Relaxed structures from a DFT study of the C2/m CuAl(010) / 4 atomic planes of hcp Ru(0001) / C2/m CuAl(010) junction

They can include metastable forms and reference structures, such as a clean host or a free molecule. Learned potentials proposed many of the starting structures, and made any amorphous part.

The stack (Al52Cu52Ru44), relaxed in r2SCAN under constraints:
148
Lattice="6.9545 0 0 0.1739 9.7942 0 0 0 41" pbc="T T F"
Cu 3.477 0 6.5
Cu 1.158 1.069 6.5
Al 5.637 1.525 6.5
Cu 3.407 2.52 6.5
Al 0.905 3.695 6.5
Al 3.564 4.897 6.5
Al 6.223 6.099 6.5
Cu 3.722 7.274 6.5
Al 1.492 8.27 6.5
Cu 5.971 8.726 6.5
Al 0 0 8.527
Al 2.659 1.202 8.527
Cu 0.157 2.377 8.527
Al 4.882 3.372 8.527
Cu 2.406 3.829 8.527
Cu 0.087 4.897 8.527
Cu 4.722 5.966 8.527
Al 2.246 6.422 8.527
Cu 6.971 7.417 8.527
Al 4.469 8.592 8.527
Al 5.711 1.548 10.402
Al 1.519 8.304 10.395
Cu 3.405 2.52 10.542
Al 3.515 4.886 10.536
Cu 3.709 7.258 10.545
Cu 3.54 0.017 10.587
Cu 1.229 1.068 10.565
Al 0.903 3.706 10.606
Al 6.157 6.077 10.588
Cu 5.98 8.762 10.648
Al 1.996 6.466 12.447
Al 4.901 3.307 12.452
Cu 5.141 0.748 12.624
Al 2.707 1.313 12.626
Cu 0.257 2.315 12.644
Al 0.667 9.578 12.629
Cu 2.428 3.917 12.688
Cu 6.92 4.867 12.689
Cu 4.483 5.818 12.652
Cu 6.584 7.375 12.656
Al 4.163 8.4 12.665
Cu 3.861 0.128 14.692
Cu 1.361 0.978 14.688
Cu 2.758 5.541 14.679
Cu 6.476 8.971 14.702
Al 5.879 1.729 14.81
Al 3.304 2.729 14.847
Al 0.84 3.714 14.791
Al 5.17 4.692 14.825
Al 0.235 6.445 14.842
Cu 4.664 7.262 14.759
Al 2.204 8.241 14.804
Ru 4.845 3.091 16.839
Ru 5.401 0.402 16.927
Ru 2.894 1.276 16.91
Ru 0.41 2.197 16.881
Ru 2.332 4.016 16.88
Ru 6.763 4.891 16.875
Ru 4.233 5.799 16.935
Ru 1.749 6.665 16.896
Ru 6.159 7.566 16.946
Ru 3.675 8.454 16.937
Ru 1.114 9.34 16.906
Ru 3.887 0.147 19.039
Ru 1.382 1.029 19.014
Ru 5.829 1.917 19.001
Ru 3.318 2.805 18.978
Ru 0.797 3.701 19.001
Ru 5.242 4.594 19.001
Ru 2.719 5.487 19.028
Ru 0.205 6.377 19.022
Ru 4.648 7.265 19.047
Ru 2.125 8.159 19.014
Ru 6.575 9.043 19.045
Ru 5.37 0.451 21.145
Ru 2.867 1.335 21.143
Ru 0.35 2.213 21.119
Ru 4.809 3.094 21.11
Ru 2.296 3.983 21.1
Ru 6.739 4.882 21.14
Ru 4.214 5.77 21.141
Ru 3.605 8.458 21.139
Ru 1.104 9.347 21.144
Ru 1.682 6.674 21.151
Ru 6.13 7.558 21.162
Ru 5.794 1.931 23.249
Ru 3.305 2.835 23.237
Ru 0.804 3.662 23.221
Ru 5.227 4.559 23.225
Ru 2.674 5.465 23.234
Ru 4.572 7.282 23.247
Ru 2.09 8.184 23.246
Ru 3.853 0.144 23.258
Ru 1.348 1.059 23.251
Ru 0.153 6.391 23.319
Ru 6.524 9.077 23.266
Al 4.253 5.665 25.243
Al 6.882 4.741 25.301
Al 1.737 6.699 25.321
Al 5.9 7.735 25.347
Al 2.922 1.461 25.402
Cu 3.462 8.512 25.449
Al 1.011 9.454 25.358
Cu 5.25 0.481 25.476
Cu 0.421 2.199 25.485
Cu 4.923 3.115 25.513
Cu 2.421 3.999 25.457
Cu 4.161 6.989 27.418
Al 5.882 1.734 27.488
Al 3.975 4.29 27.532
Cu 1.765 5.446 27.528
Cu 1.825 8.009 27.477
Cu 6.422 9.027 27.499
Cu 1.467 0.689 27.557
Al 1.606 3.026 27.578
Cu 6.346 4.122 27.589
Al 3.941 9.573 27.621
Al 6.63 6.58 27.722
Cu 5.024 5.596 29.508
Al 2.597 6.772 29.53
Cu 5.192 0.569 29.586
Al 2.934 1.563 29.592
Cu 0.437 1.996 29.571
Cu 5.082 3.078 29.553
Cu 2.765 4.143 29.618
Al 5.196 7.988 29.588
Al 0.915 9.151 29.569
Al 0.323 4.603 29.78
Cu 1.491 0.711 31.611
Al 5.944 1.886 31.611
Al 1.649 3.089 31.611
Al 4.308 4.291 31.611
Cu 1.806 5.466 31.611
Al 6.531 6.461 31.611
Cu 4.055 6.917 31.611
Cu 1.735 7.986 31.611
Cu 6.37 9.054 31.611
Al 3.895 9.51 31.611
Cu 5.196 0.569 33.638
Al 2.966 1.564 33.638
Cu 0.491 2.02 33.638
Cu 5.126 3.089 33.638
Cu 2.806 4.157 33.638
Al 0.331 4.613 33.638
Cu 5.055 5.609 33.638
Al 2.554 6.783 33.638
Al 5.213 7.986 33.638
Al 0.917 9.188 33.638

The stack (Al52Cu52Ru44), relaxed in r2SCAN under constraints:
148
Lattice="6.9545 0 0 0.1739 9.7942 0 0 0 41" pbc="T T F"
Cu 3.477 0 6.5
Cu 1.158 1.069 6.5
Al 5.637 1.525 6.5
Cu 3.407 2.52 6.5
Al 0.905 3.695 6.5
Al 3.564 4.897 6.5
Al 6.223 6.099 6.5
Cu 3.722 7.274 6.5
Al 1.492 8.27 6.5
Cu 5.971 8.726 6.5
Al 0 0 8.527
Al 2.659 1.202 8.527
Cu 0.157 2.377 8.527
Al 4.882 3.372 8.527
Cu 2.406 3.829 8.527
Cu 0.087 4.897 8.527
Cu 4.722 5.966 8.527
Al 2.246 6.422 8.527
Cu 6.971 7.417 8.527
Al 4.469 8.592 8.527
Al 5.629 1.515 10.358
Cu 1.117 1.055 10.52
Al 3.547 4.9 10.55
Al 1.46 8.269 10.544
Cu 3.375 2.508 10.628
Al 0.947 3.683 10.608
Al 6.221 6.063 10.569
Cu 3.717 7.274 10.552
Cu 5.918 8.703 10.567
Cu 3.608 9.784 10.584
Al 4.978 3.49 12.415
Cu 4.699 1.032 12.549
Al 2.292 6.484 12.517
Al 2.328 1.206 12.604
Cu 0.112 2.357 12.608
Cu 4.774 5.937 12.64
Cu 6.947 7.395 12.58
Al 4.409 8.438 12.648
Al 7.089 9.732 12.559
Cu 2.51 3.901 12.72
Cu 0.175 4.92 12.663
Cu 3.28 0.028 14.621
Cu 5.907 8.903 14.648
Cu 0.778 0.915 14.679
Cu 1.821 5.421 14.693
Cu 3.781 7.184 14.66
Al 1.453 8.167 14.731
Al 5.239 1.655 14.836
Al 0.099 3.61 14.818
Al 4.259 4.645 14.795
Al 6.324 6.362 14.78
Al 2.614 2.577 14.895
Ru 5.468 3.304 16.817
Ru 6.12 0.575 16.91
Ru 3.588 1.469 16.909
Ru 1.034 2.378 16.906
Ru 2.93 4.194 16.904
Ru 0.449 5.093 16.899
Ru 4.882 5.987 16.876
Ru 2.386 6.847 16.879
Ru 6.837 7.763 16.879
Ru 4.328 8.634 16.877
Ru 1.839 9.539 16.89
Ru 3.169 0.004 19.013
Ru 0.656 0.898 19.035
Ru 5.103 1.799 18.994
Ru 2.572 2.687 19.002
Ru 7.003 3.581 18.996
Ru 4.49 4.468 18.981
Ru 1.967 5.369 19.011
Ru 6.415 6.259 18.994
Ru 3.899 7.155 18.992
Ru 1.397 8.038 18.988
Ru 5.837 8.915 19.009
Ru 6.118 0.606 21.127
Ru 3.612 1.495 21.109
Ru 1.089 2.396 21.139
Ru 5.531 3.284 21.124
Ru 3.007 4.178 21.118
Ru 0.476 5.065 21.126
Ru 4.922 5.966 21.085
Ru 2.409 6.861 21.108
Ru 6.87 7.744 21.111
Ru 4.355 8.621 21.132
Ru 1.853 9.504 21.129
Ru 3.191 0.018 23.242
Ru 0.695 0.878 23.244
Ru 5.129 1.771 23.222
Ru 2.648 2.67 23.215
Ru 4.545 4.486 23.213
Ru 1.991 5.395 23.212
Ru 6.412 6.29 23.21
Ru 3.913 7.12 23.23
Ru 1.422 8.025 23.244
Ru 5.87 8.896 23.242
Ru 0.111 3.56 23.301
Al 2.973 4.282 25.223
Al 6.209 0.501 25.341
Al 1.321 2.22 25.327
Al 5.488 3.253 25.302
Al 0.345 5.209 25.28
Cu 3.759 1.444 25.428
Cu 4.794 5.953 25.441
Al 4.292 8.497 25.388
Cu 2.291 6.841 25.499
Cu 6.788 7.747 25.477
Cu 1.964 9.478 25.461
Cu 3.043 2.962 27.4
Cu 0.787 0.936 27.482
Cu 5.384 1.949 27.46
Cu 5.433 4.509 27.512
Al 3.215 5.651 27.516
Al 1.328 8.23 27.472
Cu 5.741 9.27 27.539
Al 3.267 0.386 27.604
Cu 0.841 5.854 27.571
Al 5.578 6.934 27.566
Al 0.579 3.388 27.695
Al 4.606 3.183 29.513
Cu 2.176 4.361 29.494
Cu 2.12 6.878 29.536
Al 6.29 0.804 29.551
Al 2.005 1.97 29.571
Cu 4.433 5.812 29.6
Cu 6.768 7.958 29.551
Al 4.27 8.395 29.579
Cu 2.014 9.389 29.57
Al 6.876 5.351 29.761
Al 3.309 0.446 31.594
Cu 0.833 0.902 31.594
Cu 5.468 1.971 31.594
Cu 3.149 3.039 31.594
Al 0.673 3.495 31.594
Cu 5.398 4.491 31.594
Al 2.896 5.665 31.594
Al 5.555 6.868 31.594
Al 1.26 8.07 31.594
Cu 5.713 9.245 31.594
Al 6.287 0.768 33.621
Al 1.991 1.971 33.621
Al 4.65 3.173 33.621
Cu 2.149 4.348 33.621
Al 6.873 5.343 33.621
Cu 4.398 5.799 33.621
Cu 2.078 6.868 33.621
Cu 6.713 7.936 33.621
Al 4.237 8.393 33.621
Cu 2.008 9.388 33.621

The stack (Al52Cu52Ru44), relaxed in r2SCAN under constraints:
148
Lattice="6.9545 0 0 0.1739 9.7942 0 0 0 41" pbc="T T F"
Cu 3.477 0 6.5
Cu 1.158 1.069 6.5
Al 5.637 1.525 6.5
Cu 3.407 2.52 6.5
Al 0.905 3.695 6.5
Al 3.564 4.897 6.5
Al 6.223 6.099 6.5
Cu 3.722 7.274 6.5
Al 1.492 8.27 6.5
Cu 5.971 8.726 6.5
Al 0 0 8.527
Al 2.659 1.202 8.527
Cu 0.157 2.377 8.527
Al 4.882 3.372 8.527
Cu 2.406 3.829 8.527
Cu 0.087 4.897 8.527
Cu 4.722 5.966 8.527
Al 2.246 6.422 8.527
Cu 6.971 7.417 8.527
Al 4.469 8.592 8.527
Al 5.712 1.549 10.404
Al 1.525 8.308 10.391
Cu 3.405 2.521 10.542
Al 3.516 4.886 10.536
Cu 3.713 7.258 10.544
Cu 3.543 0.019 10.586
Cu 1.23 1.069 10.566
Al 0.904 3.706 10.606
Al 6.158 6.079 10.588
Cu 5.983 8.764 10.648
Al 1.991 6.468 12.445
Al 4.901 3.305 12.454
Cu 5.148 0.741 12.627
Al 2.712 1.315 12.628
Cu 0.259 2.314 12.645
Al 0.676 9.575 12.63
Cu 2.429 3.918 12.687
Cu 6.92 4.868 12.688
Cu 4.48 5.819 12.651
Cu 6.573 7.378 12.659
Al 4.149 8.403 12.665
Cu 3.864 0.13 14.696
Cu 1.365 0.98 14.691
Cu 2.757 5.543 14.674
Cu 6.482 8.977 14.704
Al 5.882 1.729 14.814
Al 3.306 2.726 14.85
Al 0.842 3.713 14.789
Al 5.17 4.693 14.822
Al 0.236 6.447 14.84
Cu 4.666 7.269 14.756
Al 2.206 8.242 14.803
Ru 4.848 3.091 16.84
Ru 5.405 0.402 16.937
Ru 2.898 1.275 16.92
Ru 0.414 2.197 16.889
Ru 2.334 4.019 16.875
Ru 6.765 4.892 16.868
Ru 4.234 5.804 16.923
Ru 1.753 6.669 16.893
Ru 6.162 7.57 16.943
Ru 3.679 8.455 16.94
Ru 1.12 9.344 16.912
Ru 1.385 1.026 19.023
Ru 5.83 1.915 19.007
Ru 3.318 2.804 18.979
Ru 0.798 3.704 19
Ru 5.247 4.594 18.989
Ru 2.722 5.486 19.022
Ru 0.215 6.374 19.012
Ru 4.65 7.271 19.04
Ru 2.134 8.164 19.016
Ru 6.58 9.048 19.047
Ru 3.892 0.146 19.054
Ru 2.864 1.335 21.147
Ru 0.355 2.224 21.13
Ru 4.802 3.104 21.099
Ru 2.288 3.996 21.106
Ru 6.735 4.88 21.138
Ru 4.218 5.773 21.113
Ru 1.699 6.67 21.141
Ru 6.146 7.559 21.132
Ru 5.377 0.447 21.175
Ru 3.621 8.45 21.164
Ru 1.116 9.34 21.153
Ru 5.796 1.975 23.234
Ru 3.29 2.848 23.217
Ru 0.794 3.701 23.241
Ru 5.19 4.589 23.213
Ru 2.706 5.474 23.21
Ru 4.635 7.241 23.231
Ru 3.846 0.159 23.313
Ru 1.326 1.053 23.264
Ru 0.161 6.376 23.261
Ru 2.103 8.152 23.285
Ru 6.534 9.026 23.279
Al 5.388 0.524 25.304
Al 2.812 1.521 25.339
Al 1.678 6.597 25.314
Al 3.697 8.352 25.331
Cu 2.388 4.068 25.449
Al 6.663 4.801 25.352
Cu 4.203 5.776 25.397
Al 1.071 9.331 25.364
Cu 0.376 2.27 25.462
Cu 4.831 3.12 25.458
Cu 6.11 7.502 25.48
Cu 1.483 0.934 27.508
Al 5.986 1.935 27.526
Cu 3.552 2.501 27.527
Al 1.246 3.463 27.523
Al 4.709 4.641 27.489
Cu 2.286 5.666 27.497
Cu 4.386 7.224 27.502
Cu 1.949 8.175 27.465
Cu 6.441 9.127 27.466
Al 6.874 6.577 27.708
Al 3.969 9.736 27.701
Cu 2.889 4.28 29.505
Al 1.011 9.337 29.548
Cu 5.29 0.729 29.611
Cu 0.512 2.18 29.588
Cu 5.155 3.231 29.566
Cu 5.16 5.785 29.609
Al 2.713 6.966 29.566
Al 5.354 8.158 29.617
Al 2.984 1.701 29.75
Al 0.395 4.738 29.758
Cu 1.584 0.872 31.626
Al 6.037 2.047 31.626
Al 1.742 3.249 31.626
Al 4.401 4.452 31.626
Cu 1.899 5.626 31.626
Al 6.624 6.622 31.626
Cu 4.148 7.078 31.626
Cu 1.829 8.146 31.626
Cu 6.464 9.215 31.626
Al 3.988 9.671 31.626
Cu 5.29 0.729 33.653
Al 3.06 1.725 33.653
Cu 0.584 2.181 33.653
Cu 5.219 3.249 33.653
Cu 2.9 4.318 33.653
Al 0.424 4.774 33.653
Cu 5.149 5.769 33.653
Al 2.647 6.944 33.653
Al 5.306 8.146 33.653
Al 1.011 9.349 33.653

The stack (Al52Cu52Ru44), relaxed in r2SCAN under constraints:
148
Lattice="6.9545 0 0 0.1739 9.7942 0 0 0 41" pbc="T T F"
Cu 3.477 0 6.5
Cu 1.158 1.069 6.5
Al 5.637 1.525 6.5
Cu 3.407 2.52 6.5
Al 0.905 3.695 6.5
Al 3.564 4.897 6.5
Al 6.223 6.099 6.5
Cu 3.722 7.274 6.5
Al 1.492 8.27 6.5
Cu 5.971 8.726 6.5
Al 0 0 8.527
Al 2.659 1.202 8.527
Cu 0.157 2.377 8.527
Al 4.882 3.372 8.527
Cu 2.406 3.829 8.527
Cu 0.087 4.897 8.527
Cu 4.722 5.966 8.527
Al 2.246 6.422 8.527
Cu 6.971 7.417 8.527
Al 4.469 8.592 8.527
Al 5.628 1.514 10.357
Cu 1.116 1.056 10.519
Al 3.548 4.899 10.549
Al 1.46 8.269 10.546
Cu 3.374 2.507 10.63
Al 0.948 3.684 10.607
Al 6.222 6.063 10.57
Cu 3.717 7.275 10.553
Cu 5.917 8.701 10.567
Cu 3.608 9.784 10.584
Al 4.981 3.491 12.415
Cu 4.696 1.034 12.547
Al 2.294 6.485 12.517
Al 2.326 1.201 12.605
Cu 0.117 2.359 12.609
Cu 4.773 5.938 12.64
Cu 6.948 7.395 12.581
Al 4.408 8.44 12.65
Al 7.085 9.734 12.559
Cu 2.512 3.903 12.72
Cu 0.176 4.921 12.662
Cu 3.276 0.027 14.624
Cu 0.772 0.916 14.679
Cu 1.815 5.424 14.693
Cu 3.779 7.187 14.664
Al 1.45 8.168 14.735
Cu 5.904 8.905 14.651
Al 5.232 1.656 14.836
Al 0.089 3.612 14.819
Al 4.253 4.649 14.794
Al 6.319 6.366 14.782
Al 2.605 2.581 14.893
Ru 5.463 3.309 16.82
Ru 6.116 0.579 16.909
Ru 3.582 1.476 16.907
Ru 1.032 2.385 16.903
Ru 2.929 4.202 16.903
Ru 0.447 5.099 16.898
Ru 4.881 5.992 16.88
Ru 2.387 6.849 16.883
Ru 6.836 7.768 16.884
Ru 4.329 8.638 16.883
Ru 1.836 9.546 16.892
Ru 3.172 0.008 19.013
Ru 0.655 0.903 19.032
Ru 5.098 1.804 18.989
Ru 2.564 2.69 19
Ru 6.99 3.59 18.989
Ru 4.481 4.478 18.984
Ru 1.961 5.376 19.01
Ru 6.413 6.263 19
Ru 3.901 7.155 19.002
Ru 1.399 8.039 18.99
Ru 5.839 8.916 19.014
Ru 6.119 0.604 21.116
Ru 3.602 1.512 21.11
Ru 1.062 2.41 21.128
Ru 5.51 3.3 21.119
Ru 2.991 4.182 21.107
Ru 0.475 5.067 21.127
Ru 4.925 5.963 21.113
Ru 2.417 6.857 21.121
Ru 6.873 7.748 21.126
Ru 4.365 8.621 21.134
Ru 1.862 9.509 21.114
Ru 3.221 0.032 23.236
Ru 0.716 0.859 23.219
Ru 5.148 1.757 23.207
Ru 2.595 2.669 23.219
Ru 4.492 4.483 23.223
Ru 2.011 5.375 23.224
Ru 6.438 6.272 23.237
Ru 3.945 7.13 23.248
Ru 1.439 8.048 23.242
Ru 0.066 3.588 23.316
Ru 5.884 8.918 23.253
Al 4.191 2.86 25.239
Al 6.821 1.937 25.305
Al 1.668 3.899 25.313
Al 5.82 4.942 25.343
Al 0.941 6.648 25.347
Cu 2.345 1.202 25.446
Cu 3.389 5.711 25.433
Al 3.026 8.457 25.404
Cu 4.851 0.321 25.503
Cu 5.354 7.475 25.466
Cu 0.525 9.181 25.474
Cu 4.088 4.186 27.407
Al 3.879 1.475 27.523
Cu 1.68 2.648 27.516
Cu 1.754 5.213 27.464
Cu 6.35 6.238 27.488
Cu 1.568 7.689 27.546
Al 5.98 8.741 27.478
Al 1.502 0.236 27.567
Cu 6.245 1.35 27.588
Al 3.868 6.772 27.61
Al 6.561 3.799 27.731
Cu 5.001 0.28 29.546
Cu 4.94 2.799 29.495
Al 2.516 3.972 29.52
Cu 2.679 1.345 29.609
Al 5.114 5.193 29.582
Al 0.839 6.351 29.559
Cu 5.288 7.566 29.575
Al 3.03 8.561 29.581
Cu 0.534 8.987 29.564
Al 0.237 1.8 29.779
Al 1.571 0.29 31.602
Al 4.23 1.492 31.602
Cu 1.728 2.667 31.602
Al 6.453 3.662 31.602
Cu 3.977 4.118 31.602
Cu 1.657 5.187 31.602
Cu 6.292 6.255 31.602
Al 3.817 6.712 31.602
Cu 1.587 7.707 31.602
Al 6.04 8.882 31.602
Cu 5.048 0.29 33.629
Cu 2.728 1.358 33.629
Al 0.253 1.815 33.629
Cu 4.977 2.81 33.629
Al 2.476 3.985 33.629
Al 5.135 5.187 33.629
Al 0.839 6.389 33.629
Cu 5.292 7.564 33.629
Al 3.062 8.559 33.629
Cu 0.587 9.016 33.629

The stack (Al51Cu51Ru44), relaxed in r2SCAN under constraints:
146
Lattice="6.9545 0 0 0.1739 9.7942 0 0 0 41" pbc="T T F"
Cu 3.477 0 6.5
Cu 1.158 1.069 6.5
Al 5.637 1.525 6.5
Cu 3.407 2.52 6.5
Al 0.905 3.695 6.5
Al 3.564 4.897 6.5
Al 6.223 6.099 6.5
Cu 3.722 7.274 6.5
Al 1.492 8.27 6.5
Cu 5.971 8.726 6.5
Al 0 0 8.527
Al 2.659 1.202 8.527
Cu 0.157 2.377 8.527
Al 4.882 3.372 8.527
Cu 2.406 3.829 8.527
Cu 0.087 4.897 8.527
Cu 4.722 5.966 8.527
Al 2.246 6.422 8.527
Cu 6.971 7.417 8.527
Al 4.469 8.592 8.527
Al 5.713 1.549 10.404
Al 1.525 8.308 10.391
Cu 3.405 2.521 10.542
Al 3.515 4.886 10.536
Cu 3.713 7.258 10.544
Cu 3.543 0.019 10.586
Cu 1.23 1.069 10.565
Al 0.903 3.706 10.605
Al 6.158 6.079 10.587
Cu 5.984 8.764 10.648
Al 1.991 6.468 12.445
Al 4.901 3.306 12.452
Cu 5.149 0.74 12.627
Al 2.712 1.314 12.626
Cu 0.259 2.314 12.644
Cu 4.48 5.82 12.65
Al 0.676 9.575 12.63
Cu 2.428 3.917 12.686
Cu 6.919 4.868 12.686
Cu 6.574 7.378 12.657
Al 4.15 8.402 12.664
Cu 3.865 0.13 14.696
Cu 1.366 0.982 14.69
Cu 2.759 5.542 14.673
Cu 6.483 8.977 14.703
Al 5.883 1.729 14.813
Al 3.306 2.727 14.849
Al 0.843 3.715 14.789
Al 5.17 4.693 14.821
Al 0.236 6.447 14.838
Cu 4.665 7.269 14.755
Al 2.205 8.242 14.801
Ru 4.848 3.093 16.842
Ru 5.402 0.405 16.932
Ru 2.896 1.278 16.92
Ru 0.414 2.2 16.886
Ru 2.337 4.02 16.877
Ru 6.764 4.89 16.863
Ru 4.235 5.804 16.922
Ru 1.755 6.669 16.886
Ru 6.163 7.57 16.938
Ru 3.677 8.457 16.936
Ru 1.12 9.345 16.905
Ru 1.38 1.029 19.024
Ru 5.829 1.923 19.006
Ru 3.323 2.807 18.985
Ru 0.806 3.699 18.994
Ru 5.246 4.589 18.989
Ru 2.725 5.485 19.029
Ru 0.226 6.376 19.003
Ru 4.65 7.272 19.034
Ru 2.135 8.165 19.014
Ru 6.584 9.046 19.045
Ru 3.89 0.148 19.052
Ru 2.858 1.344 21.139
Ru 0.345 2.233 21.135
Ru 4.805 3.102 21.139
Ru 2.295 3.989 21.118
Ru 6.745 4.88 21.101
Ru 4.225 5.772 21.112
Ru 6.152 7.54 21.124
Ru 5.374 0.455 21.15
Ru 1.717 6.68 21.164
Ru 3.614 8.453 21.164
Ru 1.116 9.342 21.162
Ru 0.777 3.727 23.215
Ru 5.243 4.631 23.219
Ru 2.731 5.462 23.237
Ru 0.204 6.37 23.207
Ru 4.626 7.257 23.22
Ru 6.503 9.021 23.224
Ru 3.844 0.172 23.255
Ru 1.31 1.053 23.275
Ru 5.79 1.921 23.28
Ru 3.287 2.829 23.261
Ru 2.09 8.182 23.317
Al 2.78 1.318 25.337
Al 4.454 8.662 25.346
Al 0.126 0.137 25.38
Al 4.845 3.339 25.377
Cu 2.373 4.002 25.438
Cu 6.953 4.989 25.419
Cu 4.609 5.941 25.432
Al 2.144 6.603 25.416
Cu 0.261 2.502 25.465
Cu 6.811 7.544 25.451
Cu 3.506 0.104 27.441
Cu 1.208 1.161 27.44
Al 5.68 1.648 27.443
Cu 3.411 2.611 27.442
Al 0.901 3.827 27.447
Al 3.542 4.995 27.446
Al 6.18 6.201 27.436
Cu 3.722 7.383 27.431
Cu 5.978 8.87 27.429
Al 1.486 8.375 27.483
Al 0.002 0.113 29.475
Al 2.661 1.307 29.48
Cu 0.18 2.489 29.466
Al 4.893 3.48 29.485
Cu 2.411 3.934 29.469
Cu 7.038 5.009 29.475
Cu 4.714 6.069 29.473
Al 2.239 6.523 29.498
Cu 6.957 7.526 29.464
Al 4.489 8.689 29.473
Cu 3.483 0.11 31.503
Cu 1.164 1.178 31.503
Al 5.643 1.634 31.503
Cu 3.413 2.63 31.503
Al 0.911 3.804 31.503
Al 3.57 5.007 31.503
Al 6.229 6.209 31.503
Cu 3.728 7.384 31.503
Al 1.498 8.379 31.503
Cu 5.976 8.835 31.503
Al 0.006 0.11 33.529
Al 2.665 1.312 33.529
Cu 0.163 2.487 33.529
Al 4.888 3.482 33.529
Cu 2.412 3.938 33.529
Cu 0.093 5.007 33.529
Cu 4.728 6.075 33.529
Al 2.252 6.531 33.529
Cu 6.977 7.527 33.529
Al 4.475 8.701 33.529

The stack (Al51Cu51Ru44), relaxed in r2SCAN under constraints:
146
Lattice="6.9545 0 0 0.1739 9.7942 0 0 0 41" pbc="T T F"
Cu 3.477 0 6.5
Cu 1.158 1.069 6.5
Al 5.637 1.525 6.5
Cu 3.407 2.52 6.5
Al 0.905 3.695 6.5
Al 3.564 4.897 6.5
Al 6.223 6.099 6.5
Cu 3.722 7.274 6.5
Al 1.492 8.27 6.5
Cu 5.971 8.726 6.5
Al 0 0 8.527
Al 2.659 1.202 8.527
Cu 0.157 2.377 8.527
Al 4.882 3.372 8.527
Cu 2.406 3.829 8.527
Cu 0.087 4.897 8.527
Cu 4.722 5.966 8.527
Al 2.246 6.422 8.527
Cu 6.971 7.417 8.527
Al 4.469 8.592 8.527
Al 5.63 1.526 10.543
Al 0.907 3.699 10.549
Al 1.504 8.277 10.532
Cu 1.158 1.073 10.56
Cu 3.388 2.516 10.564
Al 3.567 4.893 10.555
Al 6.207 6.111 10.557
Cu 3.741 7.275 10.567
Cu 5.983 8.732 10.557
Cu 3.659 9.791 10.554
Al 2.255 6.424 12.548
Al 0.024 0.01 12.583
Al 2.666 1.177 12.581
Cu 0.156 2.394 12.587
Al 4.842 3.358 12.586
Cu 2.359 3.846 12.589
Cu 7.015 4.902 12.589
Cu 4.717 5.93 12.602
Cu 6.975 7.417 12.599
Al 4.517 8.598 12.594
Cu 3.569 0.014 14.609
Cu 1.192 1 14.588
Cu 3.303 2.504 14.56
Cu 3.886 7.255 14.582
Al 1.6 8.197 14.613
Cu 6.088 8.853 14.599
Al 5.673 1.665 14.652
Al 0.781 3.692 14.691
Al 3.44 4.87 14.654
Al 6.24 6.142 14.687
Ru 4.726 3.091 16.741
Ru 2.249 3.958 16.75
Ru 1.642 6.621 16.723
Ru 5.274 0.373 16.808
Ru 2.783 1.276 16.802
Ru 0.273 2.179 16.754
Ru 6.671 4.839 16.781
Ru 4.188 5.781 16.815
Ru 6.061 7.543 16.824
Ru 3.529 8.43 16.827
Ru 1.001 9.332 16.792
Ru 3.771 0.118 18.921
Ru 1.267 1.01 18.896
Ru 5.709 1.906 18.875
Ru 3.22 2.78 18.876
Ru 0.697 3.674 18.882
Ru 5.139 4.558 18.889
Ru 2.617 5.464 18.869
Ru 7.064 6.352 18.885
Ru 4.537 7.262 18.922
Ru 2.013 8.125 18.876
Ru 6.467 9.024 18.928
Ru 5.267 0.423 21.025
Ru 2.757 1.306 20.997
Ru 0.242 2.199 20.989
Ru 4.696 3.079 21.024
Ru 2.181 3.975 20.98
Ru 6.62 4.863 21.01
Ru 4.103 5.758 20.993
Ru 1.591 6.643 21.024
Ru 6.033 7.534 21.034
Ru 1 9.318 21.028
Ru 3.502 8.432 21.052
Ru 3.756 0.171 23.123
Ru 1.247 1.045 23.105
Ru 5.711 1.902 23.132
Ru 3.149 2.786 23.097
Ru 0.672 3.675 23.088
Ru 5.078 4.573 23.138
Ru 2.596 5.44 23.1
Ru 4.493 7.223 23.148
Ru 6.414 9.044 23.148
Ru 7.022 6.35 23.157
Ru 1.979 8.148 23.187
Al 4.622 2.998 25.232
Al 6.592 4.794 25.187
Al 1.658 6.548 25.205
Al 5.987 7.523 25.237
Al 3.523 8.511 25.182
Al 0.947 9.51 25.22
Cu 5.291 0.465 25.345
Cu 2.79 1.317 25.34
Cu 0.352 2.27 25.333
Cu 2.166 3.979 25.274
Cu 4.068 5.702 25.351
Cu 6.858 6.372 27.342
Cu 4.399 7.324 27.342
Al 3.947 0.133 27.404
Cu 1.513 0.691 27.407
Al 6.164 1.656 27.403
Al 2.653 2.839 27.367
Cu 0.232 3.865 27.378
Cu 2.339 5.42 27.379
Cu 6.569 8.921 27.387
Al 4.825 4.776 27.585
Al 1.925 7.93 27.578
Cu 3.111 1.428 29.444
Cu 0.845 2.477 29.383
Al 0.668 5.162 29.443
Al 5.921 7.533 29.425
Cu 5.422 0.376 29.466
Cu 3.115 3.982 29.485
Al 3.309 6.354 29.494
Cu 3.42 8.72 29.487
Al 5.306 2.935 29.633
Al 1.114 9.691 29.629
Al 3.993 0.243 31.503
Al 6.652 1.446 31.503
Al 2.356 2.648 31.503
Cu 6.809 3.823 31.503
Al 4.579 4.818 31.503
Cu 2.104 5.274 31.503
Cu 6.739 6.343 31.503
Cu 4.419 7.411 31.503
Al 1.944 7.867 31.503
Cu 6.668 8.863 31.503
Cu 5.494 0.377 33.53
Cu 3.175 1.446 33.53
Cu 0.855 2.514 33.53
Al 5.334 2.97 33.53
Cu 3.104 3.966 33.53
Al 0.602 5.14 33.53
Al 3.262 6.343 33.53
Al 5.921 7.545 33.53
Cu 3.419 8.72 33.53
Al 1.189 9.715 33.53
